Relaxed structures: Pbcn Rh2S3(001) on Pm-3m BaSnO3(110)

1 cell of Rh2S3(001) on 2 of BaSnO3(110), with [010] along [1-10]; the film is strained by −2.6% and −2.8% in the plane and +2.3% along its normal. The learned potential PET-MAD placed the film on the substrate, for up to three pairs of terminations. DFT then relaxed up to 6 Å on each side of the interface, with the rest of the substrate held and the rest of the film rigid, and the same atoms of each slab alone.

The interface (14 Ba, 42 O, 32 Rh, 48 S and 14 Sn atoms), relaxed in r2SCAN+rVV10:
150
Lattice="0 5.8312 0 -8.2465 0 0 0 0 60.48" pbc="T T F"
O -6.184 4.471 7.564
O -2.061 4.471 7.564
Ba -8.245 5.684 8.572
Ba -4.122 5.684 8.572
O -8.245 2.621 8.716
O -4.122 2.621 8.716
Sn -6.183 2.974 8.813
Sn -2.06 2.974 8.813
O -6.185 1.304 10.011
O -2.061 1.304 10.011
O -6.188 4.23 10.384
O -2.065 4.23 10.384
O -4.124 0.017 11.643
O -0.001 0.017 11.643
Sn -6.185 5.826 11.647
Sn -2.062 5.826 11.647
Ba -4.126 2.889 11.694
Ba -0.003 2.889 11.694
O -6.185 1.458 13.116
O -2.062 1.458 13.116
O -6.185 4.373 13.116
O -2.062 4.373 13.116
Ba -4.123 0 14.574
Ba 0 0 14.574
Sn -6.185 2.916 14.574
O -4.123 2.916 14.574
Sn -2.062 2.916 14.574
O 0 2.916 14.574
O -6.185 1.458 16.031
O -2.062 1.458 16.031
O -6.185 4.373 16.031
O -2.062 4.373 16.031
Sn -6.185 0 17.489
O -4.123 0 17.489
Sn -2.062 0 17.489
O 0 0 17.489
Ba -4.123 2.916 17.489
Ba 0 2.916 17.489
O -6.185 1.458 18.947
O -2.062 1.458 18.947
O -6.185 4.373 18.947
O -2.062 4.373 18.947
Ba -4.123 0 20.405
Ba 0 0 20.405
Sn -6.185 2.916 20.405
O -4.123 2.916 20.405
Sn -2.062 2.916 20.405
O 0 2.916 20.405
O -6.185 1.458 21.863
O -2.062 1.458 21.863
O -6.185 4.373 21.863
O -2.062 4.373 21.863
O -4.129 0.032 23.32
Sn -2.06 0.006 23.301
Ba -8.233 2.906 23.328
Ba -4.136 2.903 23.301
O -8.242 5.795 23.295
Sn -6.188 5.829 23.325
O -2.087 4.366 24.717
O -1.974 1.403 24.816
O -6.156 4.37 24.789
O -6.275 1.392 24.87
O -4.131 2.654 26.018
O -8.232 2.94 26.135
Sn -2.086 2.962 26.179
Ba -4.146 5.765 26.191
Ba -0.009 5.797 26.18
Sn -6.16 2.936 26.28
O -2.365 4.439 27.545
O -5.766 4.307 27.734
S -1.981 1.515 28.257
S -6.355 1.473 28.674
S -8.164 4.393 28.912
Rh -2.044 3.583 29.44
Rh -4.075 0.699 29.499
Rh -6.14 3.568 29.675
Rh -0.268 0.632 29.844
S -4.034 2.828 30.253
S -2.276 5.635 30.485
S -5.259 5.406 31.037
S -1.086 2.488 31.171
S -6.447 2.848 31.935
S -8.039 5.757 32.024
Rh -4.321 3.647 32.496
Rh -1.937 0.731 32.588
Rh -6.057 0.754 32.876
Rh -0.166 3.669 32.907
S -3.931 1.576 33.421
S -2.315 4.461 33.461
S -1.041 1.921 34.289
S -5.166 4.838 34.286
S -6.404 1.579 35.144
S -8.027 4.492 35.145
Rh -4.262 0.756 35.663
Rh -1.926 3.683 35.667
Rh -0.139 0.742 36.052
Rh -6.047 3.669 36.059
S -3.906 2.847 36.576
S -2.283 5.766 36.576
S -1.02 2.505 37.428
S -5.147 5.419 37.436
S -6.405 2.85 38.291
S -8.032 5.765 38.29
Rh -1.927 0.754 38.808
Rh -4.264 3.659 38.815
Rh -6.05 0.767 39.197
Rh -0.136 3.674 39.2
S -3.906 1.576 39.719
S -2.279 4.493 39.72
S -1.041 1.921 40.578
S -5.166 4.838 40.574
S -6.404 1.579 41.432
S -8.027 4.492 41.433
Rh -4.262 0.756 41.952
Rh -1.926 3.683 41.955
Rh -0.139 0.742 42.341
Rh -6.047 3.669 42.347
S -3.906 2.847 42.864
S -2.283 5.766 42.864
S -1.02 2.505 43.717
S -5.147 5.419 43.724
S -6.405 2.85 44.579
S -8.032 5.765 44.578
Rh -1.927 0.754 45.097
Rh -4.264 3.659 45.103
Rh -6.05 0.767 45.485
Rh -0.136 3.674 45.489
S -3.906 1.576 46.008
S -2.279 4.493 46.008
S -1.041 1.921 46.866
S -5.166 4.838 46.863
S -6.426 1.55 47.703
S -8.037 4.475 47.715
Rh -4.28 0.755 48.242
Rh -1.929 3.661 48.254
Rh -0.17 0.732 48.615
Rh -6.055 3.636 48.583
S -3.904 2.842 49.139
S -2.3 5.755 49.112
S -5.153 5.359 49.966
S -1.107 2.471 50.07
S -6.383 2.704 50.718
S -8.115 5.724 50.827
Rh -2.03 0.631 51.306
Rh -4.345 3.546 51.359
Rh -6.12 0.617 51.648
Rh -8.209 3.615 51.642
S -3.973 1.46 52.257
S -2.278 4.392 52.262
S -6.162 4.508 52.946

The strained slab of Pbcn Rh2S3(001) alone (32 Rh and 48 S atoms), relaxed in r2SCAN+rVV10:
80
Lattice="0 5.8312 0 -8.2465 0 0 0 0 38.4" pbc="T T F"
S -2.021 1.618 6.79
S -6.397 1.544 7.439
S -8.113 4.44 7.457
Rh -4.117 0.741 8.121
Rh -2.033 3.58 8.094
Rh -0.241 0.678 8.39
Rh -6.17 3.605 8.448
S -4.008 2.832 8.929
S -2.266 5.673 9.042
S -5.248 5.434 9.692
S -1.044 2.504 9.764
S -6.428 2.878 10.624
S -8.042 5.793 10.61
Rh -1.939 0.764 11.179
Rh -4.306 3.677 11.15
Rh -6.061 0.781 11.504
Rh -0.173 3.702 11.509
S -3.924 1.592 12.053
S -2.309 4.505 12.066
S -1.05 1.958 12.913
S -5.175 4.875 12.909
S -6.412 1.616 13.767
S -8.036 4.529 13.768
Rh -4.271 0.793 14.287
Rh -1.935 3.719 14.291
Rh -0.148 0.779 14.676
Rh -6.056 3.706 14.682
S -3.915 2.884 15.199
S -2.292 5.802 15.199
S -1.029 2.542 16.052
S -5.156 5.456 16.06
S -6.414 2.887 16.914
S -8.041 5.801 16.914
Rh -1.936 0.791 17.432
Rh -4.273 3.696 17.438
Rh -6.059 0.804 17.821
Rh -0.145 3.711 17.824
S -3.914 1.613 18.343
S -2.288 4.53 18.343
S -1.05 1.958 19.201
S -5.175 4.875 19.198
S -6.412 1.616 20.055
S -8.036 4.529 20.056
Rh -4.271 0.793 20.575
Rh -1.935 3.719 20.579
Rh -0.148 0.779 20.964
Rh -6.056 3.706 20.971
S -3.915 2.884 21.488
S -2.292 5.802 21.487
S -1.029 2.542 22.34
S -5.156 5.456 22.348
S -6.414 2.887 23.203
S -8.041 5.801 23.202
Rh -1.936 0.791 23.72
Rh -4.273 3.696 23.726
Rh -6.059 0.804 24.109
Rh -0.145 3.711 24.112
S -3.914 1.613 24.631
S -2.288 4.53 24.632
S -1.05 1.958 25.49
S -5.175 4.875 25.486
S -6.435 1.586 26.326
S -8.046 4.512 26.338
Rh -4.289 0.792 26.865
Rh -1.938 3.698 26.878
Rh -0.179 0.769 27.238
Rh -6.064 3.673 27.206
S -2.309 5.792 27.736
S -3.913 2.878 27.762
S -5.162 5.396 28.59
S -1.116 2.508 28.694
S -6.391 2.741 29.342
S -8.124 5.761 29.451
Rh -2.039 0.668 29.93
Rh -4.354 3.583 29.983
Rh -6.129 0.654 30.271
Rh -8.217 3.651 30.266
S -3.982 1.496 30.88
S -2.287 4.429 30.885
S -6.171 4.545 31.569
